Relaxed structures from a DFT study of an adlayer of HCOO on Rh(111)

They can include metastable forms and reference structures, such as a clean host or a free molecule. Learned potentials proposed many of the starting structures, and made any amorphous part.

A slab (C8H8O16Rh64), relaxed in rev-vdW-DF2 with the first 32 atoms held:
96
Lattice="10.7803 0 0 -5.3901 9.336 0 0 0 25" pbc="T T F"
Rh 0 1.556 6
Rh 2.695 1.556 6
Rh 5.39 1.556 6
Rh 8.085 1.556 6
Rh -1.347 3.89 6
Rh 1.347 3.89 6
Rh 4.043 3.89 6
Rh 6.738 3.89 6
Rh -2.695 6.224 6
Rh 0 6.224 6
Rh 2.695 6.224 6
Rh 5.39 6.224 6
Rh -4.043 8.558 6
Rh -1.348 8.558 6
Rh 1.348 8.558 6
Rh 4.043 8.558 6
Rh 1.347 0.778 8.2
Rh 4.043 0.778 8.2
Rh 6.738 0.778 8.2
Rh 9.433 0.778 8.2
Rh 0 3.112 8.2
Rh 2.695 3.112 8.2
Rh 5.39 3.112 8.2
Rh 8.085 3.112 8.2
Rh -1.347 5.446 8.2
Rh 1.347 5.446 8.2
Rh 4.043 5.446 8.2
Rh 6.738 5.446 8.2
Rh -2.695 7.78 8.2
Rh 0 7.78 8.2
Rh 2.695 7.78 8.2
Rh 5.39 7.78 8.2
Rh 0.001 -0.001 10.381
Rh 2.692 0.006 10.393
Rh 5.391 -0.001 10.381
Rh 8.082 0.006 10.392
Rh 1.317 2.333 10.383
Rh 4.022 2.34 10.391
Rh 6.707 2.334 10.382
Rh 9.412 2.34 10.391
Rh -0.007 4.675 10.392
Rh 2.683 4.667 10.382
Rh 5.383 4.674 10.392
Rh 8.073 4.667 10.382
Rh -4.024 7.002 10.382
Rh -1.336 7.01 10.392
Rh 1.366 7.002 10.382
Rh 4.054 7.009 10.392
Rh -0.052 1.545 12.539
Rh 5.339 1.546 12.539
Rh 2.64 1.576 12.54
Rh 8.031 1.577 12.54
Rh -1.344 3.903 12.543
Rh 1.332 3.886 12.542
Rh 4.047 3.903 12.543
Rh 6.724 3.886 12.543
Rh -2.651 6.213 12.539
Rh 0.044 6.244 12.537
Rh 2.739 6.213 12.539
Rh 5.433 6.244 12.538
Rh -4.036 8.551 12.544
Rh -1.362 8.573 12.543
Rh 1.355 8.552 12.543
Rh 4.028 8.573 12.542
O -0.289 1.417 14.6
O 5.102 1.417 14.6
O 2.405 1.717 14.599
O 7.795 1.717 14.599
O 1.316 3.708 14.607
O 6.707 3.708 14.607
O -1.34 4.095 14.606
O 4.05 4.095 14.607
O -2.432 6.083 14.6
O 2.957 6.083 14.6
O 0.264 6.385 14.599
O 5.653 6.384 14.6
O -4.038 8.375 14.608
O 1.353 8.376 14.608
O -1.38 8.764 14.607
O 4.009 8.763 14.607
C 4.508 0.451 15.152
C 9.898 0.45 15.152
C 1.816 2.686 15.152
C 7.207 2.686 15.153
C -1.838 5.118 15.152
C 3.551 5.117 15.152
C 0.852 7.354 15.153
C 6.242 7.353 15.153
H 4.435 0.496 16.257
H 9.824 0.495 16.256
H 1.75 2.645 16.257
H 7.142 2.645 16.258
H -1.763 5.163 16.256
H 3.625 5.162 16.257
H 0.917 7.313 16.258
H 6.308 7.312 16.259

A slab (C8H8O16Rh64), relaxed in rev-vdW-DF2 with the first 32 atoms held:
96
Lattice="10.7803 0 0 -5.3901 9.336 0 0 0 25" pbc="T T F"
Rh 0 1.556 6
Rh 2.695 1.556 6
Rh 5.39 1.556 6
Rh 8.085 1.556 6
Rh -1.347 3.89 6
Rh 1.347 3.89 6
Rh 4.043 3.89 6
Rh 6.738 3.89 6
Rh -2.695 6.224 6
Rh 0 6.224 6
Rh 2.695 6.224 6
Rh 5.39 6.224 6
Rh -4.043 8.558 6
Rh -1.348 8.558 6
Rh 1.348 8.558 6
Rh 4.043 8.558 6
Rh 1.347 0.778 8.2
Rh 4.043 0.778 8.2
Rh 6.738 0.778 8.2
Rh 9.433 0.778 8.2
Rh 0 3.112 8.2
Rh 2.695 3.112 8.2
Rh 5.39 3.112 8.2
Rh 8.085 3.112 8.2
Rh -1.347 5.446 8.2
Rh 1.347 5.446 8.2
Rh 4.043 5.446 8.2
Rh 6.738 5.446 8.2
Rh -2.695 7.78 8.2
Rh 0 7.78 8.2
Rh 2.695 7.78 8.2
Rh 5.39 7.78 8.2
Rh -0.005 0.008 10.379
Rh 2.681 0.006 10.389
Rh 5.392 0 10.381
Rh -1.347 2.334 10.393
Rh 4.036 2.336 10.39
Rh 6.732 2.321 10.385
Rh 1.343 2.357 10.377
Rh -0.008 4.691 10.377
Rh 2.694 4.677 10.394
Rh 5.399 4.652 10.387
Rh 8.085 4.663 10.394
Rh -1.366 7.023 10.382
Rh 1.334 7.003 10.383
Rh 4.04 6.995 10.392
Rh 6.726 6.994 10.393
Rh 2.7 9.333 10.396
Rh 8.097 1.548 12.545
Rh 2.666 1.58 12.525
Rh 5.373 1.551 12.534
Rh -1.324 3.886 12.54
Rh 1.335 3.932 12.539
Rh 4.031 3.891 12.538
Rh -2.708 6.218 12.533
Rh 2.666 6.244 12.546
Rh 5.385 6.172 12.545
Rh -4.053 8.531 12.542
Rh -1.365 8.598 12.536
Rh 1.366 8.561 12.538
Rh 4.068 8.557 12.542
Rh 0.013 1.554 12.553
Rh 6.764 3.854 12.552
Rh -0.049 6.264 12.552
O 5.261 1.42 14.595
O 0.237 1.543 14.642
O 2.501 1.646 14.581
O 8.046 1.668 14.598
O 6.919 3.645 14.612
O -1.097 3.877 14.613
O 4.066 3.997 14.592
O 1.165 4.09 14.601
O 5.29 5.908 14.607
O -2.611 6.266 14.586
O -0.347 6.421 14.629
O 2.51 6.422 14.609
O -4.233 8.372 14.604
O 1.489 8.449 14.599
O 4.28 8.503 14.603
O -1.336 8.839 14.601
C 5.408 8.365 15.15
C 4.657 0.465 15.151
C 1.39 1.575 15.162
C 7.484 2.652 15.153
C 0.035 4.012 15.155
C 4.677 4.947 15.151
C -1.5 6.412 15.154
C 2.006 7.441 15.156
H 4.651 0.474 16.259
H 1.426 1.551 16.27
H 7.49 2.647 16.261
H 0.038 4.054 16.263
H 4.676 4.939 16.258
H -1.532 6.506 16.258
H 2.016 7.453 16.263
H 5.401 8.258 16.253

A slab (C9H9O18Rh64), relaxed in rev-vdW-DF2 with the first 32 atoms held:
100
Lattice="10.7803 0 0 -5.3901 9.336 0 0 0 25" pbc="T T F"
Rh 0 1.556 6
Rh 2.695 1.556 6
Rh 5.39 1.556 6
Rh 8.085 1.556 6
Rh -1.347 3.89 6
Rh 1.347 3.89 6
Rh 4.043 3.89 6
Rh 6.738 3.89 6
Rh -2.695 6.224 6
Rh 0 6.224 6
Rh 2.695 6.224 6
Rh 5.39 6.224 6
Rh -4.043 8.558 6
Rh -1.348 8.558 6
Rh 1.348 8.558 6
Rh 4.043 8.558 6
Rh 1.347 0.778 8.2
Rh 4.043 0.778 8.2
Rh 6.738 0.778 8.2
Rh 9.433 0.778 8.2
Rh 0 3.112 8.2
Rh 2.695 3.112 8.2
Rh 5.39 3.112 8.2
Rh 8.085 3.112 8.2
Rh -1.347 5.446 8.2
Rh 1.347 5.446 8.2
Rh 4.043 5.446 8.2
Rh 6.738 5.446 8.2
Rh -2.695 7.78 8.2
Rh 0 7.78 8.2
Rh 2.695 7.78 8.2
Rh 5.39 7.78 8.2
Rh 8.077 0.011 10.378
Rh -1.35 2.336 10.389
Rh 1.34 2.333 10.385
Rh 4.036 2.345 10.377
Rh 6.724 2.331 10.377
Rh -2.692 4.667 10.39
Rh -0.006 4.691 10.395
Rh 2.68 4.67 10.377
Rh 5.391 4.671 10.386
Rh -4.039 7.011 10.378
Rh -1.344 7.011 10.426
Rh 1.336 7.009 10.407
Rh 4.037 7 10.385
Rh -2.691 9.334 10.404
Rh -0.013 9.331 10.408
Rh 5.379 9.332 10.376
Rh 0.001 1.523 12.531
Rh 2.71 1.57 12.525
Rh 5.36 1.56 12.533
Rh 8.076 1.579 12.538
Rh -1.326 3.886 12.531
Rh 1.331 3.877 12.527
Rh 4.038 3.923 12.534
Rh 6.743 3.867 12.535
Rh -2.711 6.21 12.535
Rh 2.702 6.209 12.53
Rh 5.406 6.228 12.525
Rh -4.056 8.572 12.533
Rh 1.359 8.571 12.533
Rh 4.023 8.552 12.528
Rh 0.005 6.255 12.638
Rh -1.36 8.524 12.638
O 2.879 1.707 14.55
O 1.143 3.746 14.549
O 0.068 1.319 14.588
O 5.149 1.654 14.562
O 7.98 1.754 14.591
O 6.819 3.695 14.591
O -1.126 3.799 14.562
O 3.951 4.129 14.589
O -2.949 6.12 14.555
O 2.773 6.053 14.576
O 5.573 6.252 14.579
O 3.838 8.537 14.58
O -4.143 8.732 14.576
O 1.579 8.664 14.555
O 0.038 6.16 14.656
O -1.405 8.629 14.654
C 0.688 0.372 15.148
C 4.013 1.715 15.117
C 0.01 3.73 15.116
C 3.336 5.079 15.148
C 6.706 6.171 15.126
C 2.704 8.612 15.126
C 7.401 2.726 15.151
C 0.425 6.558 15.843
C -1.797 8.227 15.839
H -1.857 7.138 15.978
H 0.485 7.646 15.988
H 4.005 1.782 16.214
H 0.018 3.647 16.212
H 6.719 6.155 16.231
H 2.691 8.621 16.232
H 0.753 0.392 16.25
H 7.405 2.728 16.256
H 3.279 5.064 16.251
O 0.663 5.785 16.77
O -2.038 8.994 16.77

A slab (C9H9O18Rh64), relaxed in rev-vdW-DF2 with the first 32 atoms held:
100
Lattice="10.7803 0 0 -5.3901 9.336 0 0 0 25" pbc="T T F"
Rh 0 1.556 6
Rh 2.695 1.556 6
Rh 5.39 1.556 6
Rh 8.085 1.556 6
Rh -1.347 3.89 6
Rh 1.347 3.89 6
Rh 4.043 3.89 6
Rh 6.738 3.89 6
Rh -2.695 6.224 6
Rh 0 6.224 6
Rh 2.695 6.224 6
Rh 5.39 6.224 6
Rh -4.043 8.558 6
Rh -1.348 8.558 6
Rh 1.348 8.558 6
Rh 4.043 8.558 6
Rh 1.347 0.778 8.2
Rh 4.043 0.778 8.2
Rh 6.738 0.778 8.2
Rh 9.433 0.778 8.2
Rh 0 3.112 8.2
Rh 2.695 3.112 8.2
Rh 5.39 3.112 8.2
Rh 8.085 3.112 8.2
Rh -1.347 5.446 8.2
Rh 1.347 5.446 8.2
Rh 4.043 5.446 8.2
Rh 6.738 5.446 8.2
Rh -2.695 7.78 8.2
Rh 0 7.78 8.2
Rh 2.695 7.78 8.2
Rh 5.39 7.78 8.2
Rh 2.688 0.005 10.384
Rh 8.089 0.004 10.408
Rh 10.768 0.005 10.397
Rh -1.349 2.34 10.395
Rh 4.033 2.332 10.395
Rh 6.724 2.325 10.383
Rh 1.345 2.355 10.394
Rh 0.008 4.667 10.392
Rh 2.692 4.672 10.402
Rh 5.39 4.661 10.377
Rh 8.084 4.667 10.387
Rh -1.361 7.004 10.386
Rh 1.335 6.999 10.382
Rh 4.032 7.014 10.395
Rh 6.718 6.999 10.373
Rh 0.003 9.331 10.383
Rh 5.365 1.54 12.543
Rh 0.001 1.567 12.534
Rh 2.668 1.565 12.546
Rh 8.079 1.573 12.539
Rh -1.335 3.91 12.537
Rh 4.051 3.891 12.53
Rh 6.751 3.87 12.532
Rh -2.729 6.236 12.532
Rh -0.037 6.23 12.529
Rh 2.668 6.246 12.53
Rh 5.369 6.197 12.522
Rh -4.039 8.532 12.517
Rh -1.342 8.571 12.535
Rh 1.379 3.901 12.631
Rh 1.361 8.555 12.554
Rh 4.049 8.592 12.594
O 5.223 1.379 14.6
O 0.153 1.524 14.571
O 2.419 1.49 14.592
O 7.985 1.753 14.574
O 6.843 3.707 14.589
O 4.176 4.021 14.558
O -1.286 4.122 14.571
O 5.257 6.003 14.56
O -0.271 6.153 14.554
O -2.901 6.359 14.584
O 2.507 6.381 14.562
O -3.958 8.346 14.554
O 1.434 8.37 14.613
O 4.239 8.42 14.565
O -1.245 8.72 14.591
O 1.351 4.043 14.67
C 1.277 1.429 15.135
C 7.423 2.732 15.14
C 4.712 5.019 15.124
C -0.786 5.146 15.124
C -3.46 7.347 15.138
C 1.928 7.335 15.149
C 4.682 0.379 15.152
C 4.218 8.939 15.773
H 9.043 0.542 15.879
C 1.868 4.025 15.873
H 2.704 3.323 16.032
H 1.257 1.306 16.233
H 7.44 2.731 16.246
H 4.69 5.037 16.229
H -0.81 5.172 16.224
H -3.529 7.343 16.239
H 1.873 7.258 16.25
H 4.676 0.378 16.257
O 4.754 8.376 16.723
O 1.434 4.707 16.8

A slab (C9H9O18Rh64), relaxed in rev-vdW-DF2 with the first 32 atoms held:
100
Lattice="10.7803 0 0 -5.3901 9.336 0 0 0 25" pbc="T T F"
Rh 0 1.556 6
Rh 2.695 1.556 6
Rh 5.39 1.556 6
Rh 8.085 1.556 6
Rh -1.347 3.89 6
Rh 1.347 3.89 6
Rh 4.043 3.89 6
Rh 6.738 3.89 6
Rh -2.695 6.224 6
Rh 0 6.224 6
Rh 2.695 6.224 6
Rh 5.39 6.224 6
Rh -4.043 8.558 6
Rh -1.348 8.558 6
Rh 1.348 8.558 6
Rh 4.043 8.558 6
Rh 1.347 0.778 8.2
Rh 4.043 0.778 8.2
Rh 6.738 0.778 8.2
Rh 9.433 0.778 8.2
Rh 0 3.112 8.2
Rh 2.695 3.112 8.2
Rh 5.39 3.112 8.2
Rh 8.085 3.112 8.2
Rh -1.347 5.446 8.2
Rh 1.347 5.446 8.2
Rh 4.043 5.446 8.2
Rh 6.738 5.446 8.2
Rh -2.695 7.78 8.2
Rh 0 7.78 8.2
Rh 2.695 7.78 8.2
Rh 5.39 7.78 8.2
Rh -0.003 0.006 10.402
Rh 5.389 0 10.384
Rh 8.101 0.001 10.389
Rh -1.346 2.34 10.4
Rh 4.026 2.327 10.373
Rh 6.735 2.333 10.387
Rh 1.339 2.358 10.389
Rh -0.003 4.677 10.41
Rh 2.682 4.674 10.402
Rh 5.38 4.662 10.388
Rh 8.079 4.675 10.383
Rh -1.362 6.999 10.378
Rh 1.348 7.006 10.394
Rh 4.036 7.018 10.397
Rh 6.714 6.994 10.377
Rh -2.703 9.332 10.382
Rh 2.678 1.534 12.521
Rh 8.09 1.545 12.542
Rh 0.014 1.568 12.536
Rh 5.37 1.563 12.532
Rh 4.042 3.85 12.522
Rh 6.753 3.884 12.539
Rh -2.72 6.233 12.543
Rh 2.698 6.229 12.539
Rh 5.358 6.192 12.537
Rh -0.014 6.255 12.537
Rh -4.037 8.527 12.521
Rh -1.335 8.564 12.531
Rh 1.37 8.577 12.529
Rh -1.363 3.899 12.554
Rh 1.316 3.939 12.591
Rh 4.068 8.585 12.629
O 2.504 1.4 14.552
O 7.924 1.402 14.593
O 0.246 1.568 14.559
O 5.219 1.68 14.585
O 4.096 3.633 14.56
O -1.568 3.892 14.598
O 1.453 3.924 14.569
O 6.94 3.885 14.595
O 5.13 6.031 14.56
O 2.863 6.182 14.568
O -2.904 6.357 14.606
O -0.08 6.509 14.558
O -4.002 8.323 14.559
O -1.202 8.479 14.591
O 1.439 8.76 14.575
O 4.174 8.504 14.668
C 7.308 0.444 15.138
C 1.377 1.471 15.118
C 4.629 2.652 15.139
C 3.994 6.078 15.126
C -3.529 7.316 15.147
C -0.588 7.514 15.128
C 8.076 3.886 15.15
C 1.155 4.284 15.795
H 0.274 4.931 15.909
C 4.441 8.946 15.871
H 9.656 0.687 16.045
H 7.21 0.483 16.239
H 1.381 1.45 16.222
H 4.571 2.646 16.242
H 3.99 6.008 16.224
H -3.656 7.291 16.244
H -0.512 7.533 16.232
H 8.077 3.879 16.257
O 1.811 3.881 16.752
O 4.821 8.218 16.787

A slab (C9H9O18Rh64), relaxed in rev-vdW-DF2 with the first 32 atoms held:
100
Lattice="10.7803 0 0 -5.3901 9.336 0 0 0 25" pbc="T T F"
Rh 0 1.556 6
Rh 2.695 1.556 6
Rh 5.39 1.556 6
Rh 8.085 1.556 6
Rh -1.347 3.89 6
Rh 1.347 3.89 6
Rh 4.043 3.89 6
Rh 6.738 3.89 6
Rh -2.695 6.224 6
Rh 0 6.224 6
Rh 2.695 6.224 6
Rh 5.39 6.224 6
Rh -4.043 8.558 6
Rh -1.348 8.558 6
Rh 1.348 8.558 6
Rh 4.043 8.558 6
Rh 1.347 0.778 8.2
Rh 4.043 0.778 8.2
Rh 6.738 0.778 8.2
Rh 9.433 0.778 8.2
Rh 0 3.112 8.2
Rh 2.695 3.112 8.2
Rh 5.39 3.112 8.2
Rh 8.085 3.112 8.2
Rh -1.347 5.446 8.2
Rh 1.347 5.446 8.2
Rh 4.043 5.446 8.2
Rh 6.738 5.446 8.2
Rh -2.695 7.78 8.2
Rh 0 7.78 8.2
Rh 2.695 7.78 8.2
Rh 5.39 7.78 8.2
Rh 5.398 0.002 10.402
Rh 8.076 0.006 10.403
Rh -1.346 2.338 10.386
Rh 1.351 2.329 10.385
Rh 4.039 2.334 10.385
Rh 6.737 2.356 10.375
Rh -2.696 4.678 10.387
Rh 0.008 4.663 10.381
Rh 2.686 4.69 10.392
Rh 5.363 4.673 10.379
Rh -1.342 7.003 10.391
Rh 1.344 7.015 10.425
Rh 4.02 7.016 10.412
Rh 6.719 6.995 10.377
Rh -2.7 9.326 10.375
Rh 5.389 9.334 10.38
Rh 2.705 1.51 12.525
Rh 0 1.557 12.529
Rh 5.419 1.576 12.531
Rh 8.065 1.598 12.523
Rh -1.355 3.892 12.53
Rh 1.356 3.853 12.522
Rh 4.009 3.875 12.532
Rh 6.72 3.94 12.53
Rh -2.7 6.246 12.537
Rh -0.015 6.192 12.543
Rh 5.364 6.221 12.541
Rh -4.04 8.538 12.537
Rh -1.327 8.564 12.542
Rh 4.052 8.592 12.543
Rh 2.692 6.255 12.622
Rh 1.339 8.534 12.625
O 7.897 1.801 14.545
O 1.512 3.661 14.545
O 2.825 1.311 14.583
O -0.06 1.475 14.573
O 5.631 1.714 14.568
O 3.779 3.75 14.567
O -1.313 3.985 14.574
O 6.582 4.147 14.585
O -0.128 5.911 14.564
O 5.316 6.013 14.595
O 2.563 6.125 14.613
O -2.758 6.452 14.607
O -4.002 8.343 14.608
O 1.458 8.672 14.617
O -1.296 8.784 14.595
O 4.15 8.882 14.563
C 3.541 0.444 15.147
C 10.103 0.526 15.128
C 6.771 1.799 15.119
C 2.639 3.659 15.118
C -0.694 4.933 15.129
C 5.87 5.019 15.148
C -3.379 7.398 15.164
C 3.065 6.495 15.774
H 0.403 7.35 15.784
H 3.61 7.445 15.79
C 0.945 8.302 15.773
H 3.669 0.53 16.242
H 10.052 0.548 16.232
H 6.779 1.867 16.216
H 2.631 3.578 16.215
H -0.646 4.913 16.233
H 5.749 4.938 16.245
H -3.375 7.399 16.272
O 2.882 5.817 16.783
O 1.117 8.98 16.785

A slab (C10H10O20Rh64), relaxed in rev-vdW-DF2 with the first 32 atoms held:
104
Lattice="10.7803 0 0 -5.3901 9.336 0 0 0 25" pbc="T T F"
Rh 0 1.556 6
Rh 2.695 1.556 6
Rh 5.39 1.556 6
Rh 8.085 1.556 6
Rh -1.347 3.89 6
Rh 1.347 3.89 6
Rh 4.043 3.89 6
Rh 6.738 3.89 6
Rh -2.695 6.224 6
Rh 0 6.224 6
Rh 2.695 6.224 6
Rh 5.39 6.224 6
Rh -4.043 8.558 6
Rh -1.348 8.558 6
Rh 1.348 8.558 6
Rh 4.043 8.558 6
Rh 1.347 0.778 8.2
Rh 4.043 0.778 8.2
Rh 6.738 0.778 8.2
Rh 9.433 0.778 8.2
Rh 0 3.112 8.2
Rh 2.695 3.112 8.2
Rh 5.39 3.112 8.2
Rh 8.085 3.112 8.2
Rh -1.347 5.446 8.2
Rh 1.347 5.446 8.2
Rh 4.043 5.446 8.2
Rh 6.738 5.446 8.2
Rh -2.695 7.78 8.2
Rh 0 7.78 8.2
Rh 2.695 7.78 8.2
Rh 5.39 7.78 8.2
Rh 10.775 0.003 10.396
Rh -1.35 2.337 10.391
Rh 4.029 2.327 10.366
Rh 6.735 2.332 10.383
Rh 1.336 2.354 10.381
Rh -2.696 4.678 10.378
Rh -0.005 4.679 10.413
Rh 2.679 4.673 10.398
Rh 5.382 4.664 10.381
Rh -1.343 7.007 10.413
Rh 1.338 7.003 10.409
Rh 4.035 7.017 10.392
Rh 6.723 6.995 10.376
Rh -2.693 9.325 10.395
Rh -0.009 9.329 10.4
Rh 2.706 9.333 10.388
Rh 8.087 1.543 12.534
Rh 0.007 1.565 12.526
Rh 2.667 1.551 12.503
Rh 5.373 1.574 12.531
Rh -1.375 3.885 12.539
Rh 4.051 3.856 12.508
Rh 6.753 3.886 12.536
Rh -2.719 6.237 12.53
Rh 2.707 6.231 12.534
Rh 5.361 6.194 12.53
Rh -4.044 8.522 12.52
Rh 1.357 8.572 12.535
Rh 1.321 3.916 12.582
Rh 0.011 6.245 12.596
Rh -1.329 8.585 12.611
Rh 4.063 8.583 12.617
O 0.225 1.535 14.548
O 2.477 1.458 14.512
O 4.103 3.666 14.54
O 1.541 4.004 14.529
O 5.153 6.032 14.549
O -0.239 6.133 14.533
O -4.047 8.297 14.537
O 7.935 1.399 14.578
O 5.243 1.732 14.581
O -1.594 3.839 14.57
O 6.923 3.91 14.586
O 2.893 6.181 14.551
O -2.895 6.363 14.556
O 4.144 8.504 14.639
O -1.371 8.624 14.612
O 1.41 8.774 14.557
C 7.323 0.438 15.121
C 1.361 1.397 15.095
C 4.646 2.702 15.136
C 8.062 3.906 15.14
C 4.018 6.051 15.116
C -3.495 7.318 15.122
C 1.182 3.942 15.798
C 0.143 6.464 15.753
H 1.156 6.887 15.838
C 4.416 8.906 15.862
C -1.198 9.002 15.862
H 9.694 0.653 16.049
H 0.097 3.848 15.977
H 7.256 0.464 16.226
H 1.395 1.243 16.187
H 4.58 2.699 16.238
H 8.077 3.961 16.244
H 4.005 5.936 16.21
H -3.542 7.311 16.223
H -0.148 9.03 16.195
O 2.01 3.969 16.697
O -0.59 6.265 16.71
O -2.1 9.237 16.652
O 4.724 8.137 16.764

A slab (C10H10O20Rh64), relaxed in rev-vdW-DF2 with the first 32 atoms held:
104
Lattice="10.7803 0 0 -5.3901 9.336 0 0 0 25" pbc="T T F"
Rh 0 1.556 6
Rh 2.695 1.556 6
Rh 5.39 1.556 6
Rh 8.085 1.556 6
Rh -1.347 3.89 6
Rh 1.347 3.89 6
Rh 4.043 3.89 6
Rh 6.738 3.89 6
Rh -2.695 6.224 6
Rh 0 6.224 6
Rh 2.695 6.224 6
Rh 5.39 6.224 6
Rh -4.043 8.558 6
Rh -1.348 8.558 6
Rh 1.348 8.558 6
Rh 4.043 8.558 6
Rh 1.347 0.778 8.2
Rh 4.043 0.778 8.2
Rh 6.738 0.778 8.2
Rh 9.433 0.778 8.2
Rh 0 3.112 8.2
Rh 2.695 3.112 8.2
Rh 5.39 3.112 8.2
Rh 8.085 3.112 8.2
Rh -1.347 5.446 8.2
Rh 1.347 5.446 8.2
Rh 4.043 5.446 8.2
Rh 6.738 5.446 8.2
Rh -2.695 7.78 8.2
Rh 0 7.78 8.2
Rh 2.695 7.78 8.2
Rh 5.39 7.78 8.2
Rh 10.774 0 10.398
Rh -1.349 2.336 10.393
Rh 4.027 2.327 10.368
Rh 6.736 2.332 10.385
Rh 1.333 2.353 10.384
Rh -2.696 4.675 10.376
Rh -0.006 4.68 10.413
Rh 2.677 4.672 10.397
Rh 5.382 4.665 10.384
Rh -1.342 7.008 10.412
Rh 1.337 7.004 10.409
Rh 4.035 7.014 10.392
Rh 6.724 6.993 10.376
Rh -2.694 9.327 10.394
Rh -0.009 9.331 10.399
Rh 2.707 9.332 10.387
Rh 8.086 1.544 12.534
Rh 0.001 1.56 12.539
Rh 2.66 1.551 12.507
Rh 5.37 1.577 12.53
Rh -1.376 3.884 12.539
Rh 4.049 3.86 12.507
Rh 6.75 3.888 12.538
Rh -2.714 6.23 12.517
Rh 2.704 6.233 12.532
Rh 5.357 6.195 12.548
Rh -4.035 8.518 12.517
Rh 1.355 8.579 12.532
Rh 1.318 3.915 12.579
Rh 0.013 6.249 12.597
Rh -1.328 8.588 12.615
Rh 4.084 8.573 12.606
O 2.452 1.468 14.513
O 4.099 3.681 14.539
O 1.533 3.99 14.527
O -0.204 6.132 14.536
O -2.861 6.336 14.539
O -4.021 8.266 14.53
O 1.381 8.811 14.54
O 7.945 1.411 14.571
O 0.192 1.525 14.577
O 5.231 1.744 14.578
O -1.593 3.837 14.567
O 6.923 3.909 14.589
O 5.126 6.071 14.594
O 2.867 6.177 14.552
O -1.372 8.627 14.627
O 4.067 8.589 14.62
C 7.321 0.456 15.115
C 1.338 1.429 15.107
C 4.64 2.715 15.134
C 8.064 3.891 15.14
C 3.977 6.032 15.134
C -3.442 7.299 15.107
C 1.173 3.979 15.798
C 0.135 6.515 15.758
H 1.123 6.994 15.857
C 4.404 8.68 15.884
C -1.217 9.031 15.871
H 0.088 3.912 15.98
H 5.432 8.998 16.108
H 7.266 0.472 16.216
H 1.391 1.326 16.204
H 4.577 2.712 16.236
H 8.082 3.926 16.244
H 3.935 5.895 16.227
H -3.446 7.298 16.209
H -0.17 9.115 16.206
O 2.005 4.012 16.693
O -0.607 6.294 16.703
O -2.132 9.234 16.657
O 3.621 8.398 16.788

A slab (C10H10O20Rh64), relaxed in rev-vdW-DF2 with the first 32 atoms held:
104
Lattice="10.7803 0 0 -5.3901 9.336 0 0 0 25" pbc="T T F"
Rh 0 1.556 6
Rh 2.695 1.556 6
Rh 5.39 1.556 6
Rh 8.085 1.556 6
Rh -1.347 3.89 6
Rh 1.347 3.89 6
Rh 4.043 3.89 6
Rh 6.738 3.89 6
Rh -2.695 6.224 6
Rh 0 6.224 6
Rh 2.695 6.224 6
Rh 5.39 6.224 6
Rh -4.043 8.558 6
Rh -1.348 8.558 6
Rh 1.348 8.558 6
Rh 4.043 8.558 6
Rh 1.347 0.778 8.2
Rh 4.043 0.778 8.2
Rh 6.738 0.778 8.2
Rh 9.433 0.778 8.2
Rh 0 3.112 8.2
Rh 2.695 3.112 8.2
Rh 5.39 3.112 8.2
Rh 8.085 3.112 8.2
Rh -1.347 5.446 8.2
Rh 1.347 5.446 8.2
Rh 4.043 5.446 8.2
Rh 6.738 5.446 8.2
Rh -2.695 7.78 8.2
Rh 0 7.78 8.2
Rh 2.695 7.78 8.2
Rh 5.39 7.78 8.2
Rh 10.774 0.005 10.397
Rh -1.349 2.339 10.397
Rh 4.029 2.326 10.366
Rh 6.737 2.331 10.383
Rh 1.336 2.354 10.383
Rh -2.696 4.678 10.38
Rh -0.005 4.68 10.417
Rh 2.68 4.673 10.395
Rh 5.384 4.664 10.379
Rh -1.346 7.006 10.415
Rh 1.335 7.001 10.405
Rh 4.035 7.018 10.393
Rh 6.723 6.996 10.373
Rh -2.693 9.326 10.393
Rh -0.008 9.328 10.398
Rh 2.706 9.333 10.389
Rh 2.67 1.547 12.508
Rh 8.089 1.544 12.541
Rh 0.008 1.566 12.535
Rh 5.375 1.574 12.524
Rh 4.054 3.856 12.504
Rh 6.756 3.887 12.532
Rh -2.715 6.238 12.537
Rh 2.713 6.228 12.526
Rh 5.366 6.192 12.53
Rh -4.043 8.524 12.509
Rh 1.358 8.574 12.528
Rh -1.368 3.893 12.553
Rh 1.326 3.915 12.578
Rh -0.011 6.233 12.598
Rh -1.324 8.583 12.613
Rh 4.062 8.582 12.621
O 2.483 1.439 14.523
O 4.112 3.67 14.534
O 1.562 3.967 14.523
O 2.9 6.173 14.537
O 0.275 6.342 14.528
O -4.064 8.3 14.519
O 1.405 8.763 14.544
O 7.938 1.384 14.585
O 0.23 1.536 14.563
O 5.245 1.734 14.566
O -1.588 3.876 14.596
O 6.925 3.886 14.586
O 5.159 6.031 14.551
O -2.915 6.363 14.565
O 4.145 8.503 14.645
O -1.383 8.592 14.619
C 7.33 0.409 15.119
C 1.366 1.39 15.108
C 4.652 2.703 15.125
C 8.054 3.873 15.149
C 4.017 6.061 15.113
C -3.547 7.315 15.115
C 1.219 3.97 15.795
C -0.181 6.431 15.765
H -1.229 6.117 15.905
C 4.434 8.907 15.866
C -1.224 9.02 15.856
H 0.133 4.029 15.986
H 9.648 0.643 16.07
H -0.191 9.258 16.145
H 7.276 0.406 16.225
H 1.398 1.237 16.2
H 4.589 2.698 16.228
H 3.994 5.975 16.209
H -3.657 7.296 16.21
H 8.052 3.862 16.255
O 2.045 3.857 16.687
O 0.526 6.802 16.686
O 4.825 8.153 16.747
O -2.129 9.072 16.678
